Relaxed structures: Fd-3m HfW2(111) on R-3 La4Ti3O12(0001)

1 cell of HfW2(111) on 1 of La4Ti3O12(0001), with [01-1] along [1-210]; the film is strained by +3.8% and +3.8% in the plane and −2.4% along its normal. The learned potential PET-MAD placed the film on the substrate, for up to three pairs of terminations. DFT then relaxed up to 6 Å on each side of the interface, with the rest of the substrate held and the rest of the film rigid, and the same atoms of each slab alone.

The interface (6 Hf, 12 La, 36 O, 9 Ti and 12 W atoms), relaxed in r2SCAN+rVV10:
75
Lattice="5.5496 0 0 -2.7748 4.8061 0 0 0 50.4" pbc="T T F"
O 3.93 0.423 6.84
O 1.173 1.196 6.842
La 0 3.211 6.811
O 3.224 3.193 6.841
Ti 2.774 1.603 7.621
La 5.548 0.001 8.748
O -1.185 2.112 8.96
O 1.534 2.727 8.954
O -0.358 4.768 8.951
Ti 0 3.204 10.092
O 0.339 1.615 11.146
O -1.54 3.713 11.149
O 1.22 4.294 11.138
La 2.775 1.602 11.245
Ti 0 0 12.428
O 1.602 0.502 13.244
O 4.314 1.136 13.244
O 2.409 3.168 13.244
La 0 3.204 13.546
La 2.775 1.602 15.244
O 0.366 1.638 15.546
O -1.539 3.67 15.546
O 1.173 4.304 15.546
Ti 0 0 16.362
La 0 3.204 17.546
O 1.549 0.525 17.663
O 4.321 1.079 17.663
O 2.454 3.202 17.663
Ti 2.775 1.602 18.742
O 3.095 0.002 19.822
O 1.229 2.125 19.822
O 4.001 2.679 19.822
La 0 0 19.939
Ti 0 3.204 21.122
O -0.366 1.566 21.938
O 1.602 3.706 21.938
O -1.235 4.34 21.938
La 2.775 1.602 22.24
La 0 0 23.938
O 3.141 0.036 24.24
O 1.236 2.068 24.24
O 3.948 2.702 24.24
Ti 0 3.204 25.056
La 2.775 1.602 26.232
O -0.31 1.608 26.36
O 1.537 3.733 26.361
O -1.227 4.271 26.361
Ti 0 0 27.409
O 4.019 0.553 28.528
O 1.238 1.05 28.534
O 3.062 3.209 28.533
La 0.001 3.204 28.654
Ti 2.779 1.598 29.797
O -1.245 2.239 30.708
O 1.455 2.605 30.708
La -2.774 4.805 30.739
O -0.203 4.758 30.703
W 2.723 0.03 32.783
W 1.445 2.407 32.771
W 4.156 2.362 32.787
Hf 2.772 4.804 34.279
W 0.006 3.201 34.874
Hf 2.777 1.601 35.422
W 0.006 1.599 37.001
W -1.383 4.002 37.001
W 1.393 4.002 37.001
Hf 2.781 1.597 38.588
W -2.767 4.803 39.11
Hf 0.008 3.201 39.631
W 1.397 0.801 41.243
W 4.169 0.8 41.242
W 2.783 3.2 41.243
Hf 0.009 3.208 42.741
W 2.781 1.6 43.242
Hf -2.773 4.803 43.646

The strained slab of Fd-3m HfW2(111) alone (6 Hf and 12 W atoms), relaxed in r2SCAN+rVV10:
18
Lattice="5.5496 0 0 -2.7748 4.8061 0 0 0 24" pbc="T T F"
W 2.778 0.062 6.626
W 1.46 2.358 6.632
W 4.108 2.366 6.626
Hf -2.769 4.801 8.035
W 0.002 3.201 8.609
Hf 2.78 1.597 9.164
W 0.006 1.596 10.746
W -1.387 4.003 10.742
W 1.394 4 10.746
Hf 2.777 1.597 12.346
W -2.771 4.803 12.869
Hf 0.004 3.202 13.39
W 1.393 0.802 15.002
W 4.166 0.801 15.001
W 2.779 3.201 15.002
Hf 0.005 3.209 16.5
W 2.777 1.601 17
Hf 2.773 4.804 17.405

The interface (6 Hf, 12 La, 36 O, 9 Ti and 12 W atoms), relaxed in r2SCAN+rVV10:
75
Lattice="5.5496 0 0 -2.7748 4.8061 0 0 0 51.2" pbc="T T F"
O 3.93 0.423 6.892
O 1.173 1.196 6.893
La 0 3.211 6.862
O 3.224 3.193 6.892
Ti 2.774 1.603 7.672
La 5.548 0.001 8.8
O -1.185 2.112 9.012
O 1.534 2.727 9.005
O -0.358 4.768 9.003
Ti 0 3.204 10.143
O 0.339 1.615 11.197
O -1.54 3.713 11.2
O 1.22 4.294 11.189
La 2.775 1.602 11.296
Ti 0 0 12.48
O 1.602 0.502 13.295
O 4.314 1.136 13.295
O 2.409 3.168 13.295
La 0 3.204 13.597
La 2.775 1.602 15.296
O 0.366 1.638 15.598
O -1.539 3.67 15.598
O 1.173 4.304 15.598
Ti 0 0 16.413
La 0 3.204 17.597
O 1.549 0.525 17.714
O 4.321 1.079 17.714
O 2.454 3.202 17.714
Ti 2.775 1.602 18.794
O 3.095 0.002 19.873
O 1.229 2.125 19.873
O 4.001 2.679 19.873
La 0 0 19.99
Ti 0 3.204 21.174
O -0.366 1.566 21.989
O 1.602 3.706 21.989
O -1.235 4.34 21.989
La 2.775 1.602 22.291
La 0 0 23.99
O 3.141 0.036 24.292
O 1.236 2.068 24.292
O 3.948 2.702 24.292
Ti 0 3.204 25.107
La 2.776 1.602 26.28
O -0.311 1.611 26.418
O 1.537 3.73 26.419
O -1.224 4.27 26.419
Ti 0 0 27.481
O 4.017 0.547 28.593
O 1.241 1.056 28.595
La 0.001 3.204 28.642
O 3.07 3.208 28.601
Ti 2.773 1.603 29.863
O -1.184 2.173 30.734
O 1.482 2.686 30.733
O -0.29 4.741 30.731
La 0 0.001 30.846
Hf -0.005 3.207 32.303
W 1.344 0.793 33.905
W 4.168 0.788 33.902
W 2.76 3.239 33.903
Hf -0.015 3.208 35.478
W 2.758 1.608 35.978
Hf 5.53 0.007 36.51
W 2.76 0.005 38.1
W 1.373 2.406 38.1
W 4.147 2.409 38.099
Hf 5.537 0.004 39.708
W -0.012 3.211 40.227
Hf 2.763 1.608 40.75
W -0.013 1.619 42.387
W -1.392 4.01 42.385
W 1.367 4.012 42.386
Hf 2.758 1.62 43.77
W 5.532 0.011 44.297

The strained slab of Fd-3m HfW2(111) alone (6 Hf and 12 W atoms), relaxed in r2SCAN+rVV10:
18
Lattice="5.5496 0 0 -2.7748 4.8061 0 0 0 25.6" pbc="T T F"
Hf 0.005 3.193 6.918
W 1.337 0.78 8.244
W 4.199 0.772 8.221
W 2.761 3.244 8.244
Hf -0.007 3.198 9.851
W 2.762 1.6 10.317
Hf 2.761 4.805 10.877
W 1.377 2.398 12.461
W 4.152 2.401 12.46
W -0.01 4.803 12.461
Hf 2.767 4.803 14.069
W -0.008 3.203 14.587
Hf 2.768 1.6 15.111
W -0.008 1.611 16.748
W -1.387 4.002 16.746
W 1.372 4.004 16.747
Hf 2.762 1.612 18.131
W 5.536 0.003 18.657

The interface (6 Hf, 12 La, 36 O, 9 Ti and 12 W atoms), relaxed in r2SCAN+rVV10:
75
Lattice="5.5496 0 0 -2.7748 4.8061 0 0 0 50.4" pbc="T T F"
La 0 3.211 6.932
O 3.93 0.423 6.962
O 1.173 1.196 6.963
O 3.224 3.193 6.962
Ti 2.774 1.603 7.742
La 5.548 0.001 8.87
O -1.185 2.112 9.082
O 1.534 2.727 9.075
O -0.358 4.768 9.073
Ti 0 3.204 10.213
O 0.339 1.615 11.267
O -1.54 3.713 11.27
O 1.22 4.294 11.259
La 2.775 1.602 11.366
Ti 0 0 12.55
O 1.602 0.502 13.365
O 4.314 1.136 13.365
O 2.409 3.168 13.365
La 0 3.204 13.667
La 2.775 1.602 15.366
O 0.366 1.638 15.668
O -1.539 3.67 15.668
O 1.173 4.304 15.668
Ti 0 0 16.483
La 0 3.204 17.667
O 1.549 0.525 17.784
O 4.321 1.079 17.784
O 2.454 3.202 17.784
Ti 2.775 1.602 18.863
O 3.095 0.002 19.943
O 1.229 2.125 19.943
O 4.001 2.679 19.943
La 0 0 20.06
Ti 0 3.204 21.244
O -0.366 1.566 22.059
O 1.602 3.706 22.059
O -1.235 4.34 22.059
La 2.775 1.602 22.361
La 0 0 24.06
O 3.141 0.036 24.362
O 1.236 2.068 24.362
O 3.948 2.702 24.362
Ti 0 3.204 25.177
La 2.775 1.601 26.304
O -0.311 1.63 26.508
O 1.522 3.716 26.508
O -1.198 4.257 26.512
Ti -2.774 4.805 27.559
La 0.001 3.203 28.618
O 4.019 0.549 28.698
O 1.244 1.053 28.697
O 3.066 3.203 28.701
Ti 2.778 1.598 29.856
La 2.776 4.803 30.782
O 2.573 0.009 31.005
O 4.25 2.216 31.011
O 1.508 2.562 31.018
Hf 0.005 3.199 32.464
W 2.779 1.594 32.811
Hf 2.775 4.803 33.782
W 2.778 0.001 35.05
W 1.401 2.389 35.049
W 4.156 2.389 35.046
Hf 2.781 4.794 36.716
W 0.005 3.193 37.193
Hf 2.779 1.591 37.712
W 0.005 1.589 39.319
W -1.383 3.993 39.322
W 1.395 3.995 39.32
Hf 2.78 1.59 40.934
W -2.769 4.796 41.443
Hf 0.006 3.194 42.056
W 1.437 0.807 43.464
W 4.128 0.806 43.463
W 2.784 3.147 43.465

The strained slab of Fd-3m HfW2(111) alone (6 Hf and 12 W atoms), relaxed in r2SCAN+rVV10:
18
Lattice="5.5496 0 0 -2.7748 4.8061 0 0 0 24" pbc="T T F"
Hf 0.018 3.175 6.603
W 2.771 1.586 7.034
Hf 2.778 4.784 7.548
W 1.393 2.38 9.022
W 4.17 2.382 9.019
W 0.005 4.78 9.02
Hf 2.785 4.78 10.631
W 0.009 3.179 11.136
Hf 2.782 1.578 11.651
W 0.007 1.576 13.258
W -1.38 3.981 13.261
W 1.397 3.982 13.259
Hf 2.783 1.577 14.873
W 2.783 4.783 15.383
Hf 0.008 3.181 15.995
W 1.439 0.794 17.403
W 4.131 0.793 17.402
W 2.787 3.134 17.405
